Relaxed surfaces of Lu6TeO12 (R-3)

Miller indices refer to the conventional cell with roughly a = 9.6 Å, c = 9.2 Å. A slab's termination, or an adsorbate's site, needn't be the most stable one. Unless it was free, the lattice is the bulk crystal's, which may come from another functional.

A (0001) slab (24 Lu, 48 O and 4 Te atoms), relaxed in r2SCAN:
76
Lattice="9.6172 0 0 4.8086 8.3287 0 0 0 26.4343" pbc="T T F"
O 1.676 0.39 7.757
O 8.441 1.256 7.757
O 4.309 6.682 7.757
O 10.803 4.024 8.056
O 7.701 5.29 8.056
O 10.348 7.344 8.056
Lu 8.788 3.469 8.485
Lu 11.836 5.876 8.485
Lu 8.228 7.312 8.485
Te 0 0 8.64
Lu 6.301 0.9 8.908
Lu 2.437 2.422 8.908
Lu 5.687 5.007 8.908
O 4.055 1.001 9.19
O 6.723 3.012 9.19
O 3.648 4.316 9.19
O 10.101 1.578 9.751
O 5.933 7.121 9.751
O 12.818 7.959 9.751
O 9.037 4.004 10.67
O 11.248 5.824 10.67
O 8.567 6.829 10.67
O 6.026 1.14 11.073
O 2.782 2.54 11.073
O 5.617 4.649 11.073
Lu 3.96 0.709 11.438
Lu 7.023 3.075 11.438
Lu 3.443 4.545 11.438
Te 9.617 5.552 11.713
Lu 10.425 2.107 11.927
Lu 6.229 6.576 11.927
Lu 12.197 7.975 11.927
O 1.994 0.275 12.295
O 8.382 1.589 12.295
O 4.05 6.465 12.295
O 10.667 4.304 12.749
O 8.011 5.268 12.749
O 10.174 7.086 12.749
O 4.252 1.243 13.685
O 6.415 3.061 13.685
O 3.759 4.025 13.685
O 10.376 1.864 14.14
O 6.044 6.74 14.14
O 12.432 8.053 14.14
Lu 2.228 0.354 14.508
Lu 8.197 1.753 14.508
Lu 4.001 6.222 14.508
Te 4.809 2.776 14.721
Lu 10.983 3.784 14.996
Lu 7.403 5.254 14.996
Lu 10.466 7.619 14.996
O 8.809 3.68 15.361
O 11.643 5.789 15.361
O 8.399 7.189 15.361
O 5.859 1.5 15.764
O 3.178 2.505 15.764
O 5.389 4.324 15.764
O 1.608 0.37 16.683
O 8.493 1.208 16.683
O 4.325 6.751 16.683
O 10.778 4.012 17.244
O 7.703 5.317 17.244
O 10.37 7.328 17.244
Lu 8.738 3.321 17.526
Lu 11.989 5.907 17.526
Lu 8.124 7.429 17.526
Te 0 0 17.795
Lu 6.198 1.016 17.95
Lu 2.59 2.453 17.95
Lu 5.638 4.859 17.95
O 4.078 0.985 18.379
O 6.725 3.039 18.379
O 3.623 4.305 18.379
O 10.117 1.647 18.677
O 5.985 7.072 18.677
O 12.75 7.938 18.677

A (21-31) slab (24 Lu, 48 O and 4 Te atoms), relaxed in r2SCAN:
76
Lattice="6.3318 0 0 2.9155 12.9361 0 0 0 26.3382" pbc="T T F"
O 6.327 7.524 7.638
O 3.092 9.167 7.809
O 6.057 11.273 7.887
O 3.039 5.784 8.022
O 0.409 0.187 8.229
O 2.827 1.612 8.297
Lu 7.237 9.4 8.379
Lu 4.339 7.506 8.479
Lu 7.304 12.8 8.604
Lu 7.382 6.054 8.738
Lu 4.078 10.819 8.739
Lu 3.882 4.015 8.791
Te 1.036 1.862 8.855
O 5.483 2.314 8.987
O 1.513 3.707 8.986
O 5.387 5.503 9.345
O 8.243 11.042 9.444
O 5.267 9.185 9.612
O 7.969 7.846 9.885
O 4.099 0.158 10.662
O 1.157 1.576 10.701
O 3.879 3.852 10.888
O 4.08 11.333 10.948
O 1.378 5.632 11.245
O 3.818 7.114 11.293
Lu 5.022 1.972 11.454
Lu 5.356 5.499 11.525
Lu 8.294 11.376 11.571
Te 1.977 7.445 11.713
Lu 4.888 9.412 11.717
Lu 1.977 3.497 11.843
Lu 5.197 12.844 11.938
O 2.532 9.24 12.141
O 6.422 7.726 12.167
O 6.188 3.53 12.375
O 6.337 11.027 12.4
O 3.218 1.827 12.643
O 6.088 0.381 12.728
O 2.187 7.051 13.61
O 5.058 5.606 13.695
O 4.854 9.341 13.938
O 2.088 3.903 13.964
O 8.659 11.129 14.197
O 4.769 12.643 14.171
Lu 5.994 7.525 14.401
Lu 6.298 3.935 14.495
Lu 6.303 10.956 14.621
Te 9.214 12.923 14.626
Lu 2.92 1.933 14.813
Lu 2.897 8.992 14.767
Lu 3.254 5.461 14.884
O 4.458 0.319 15.045
O 0.566 1.801 15.093
O 7.111 9.035 15.39
O 4.397 3.581 15.451
O 7.118 5.856 15.638
O 4.177 7.274 15.676
O 3.222 12.523 16.453
O 5.924 11.184 16.726
O 2.948 9.327 16.894
O 2.889 1.93 16.993
O 6.762 3.726 17.352
O 2.792 5.119 17.352
Lu 4.393 3.417 17.547
Te 7.239 5.571 17.483
Lu 0.894 1.378 17.6
Lu 7.113 9.55 17.599
Lu 3.887 7.569 17.734
Lu 6.852 12.862 17.859
O 5.449 5.821 18.041
Lu 3.954 10.968 17.959
O 7.866 7.246 18.11
O 5.236 1.649 18.316
O 5.134 9.095 18.452
O 8.099 11.202 18.53
O 4.864 12.844 18.7
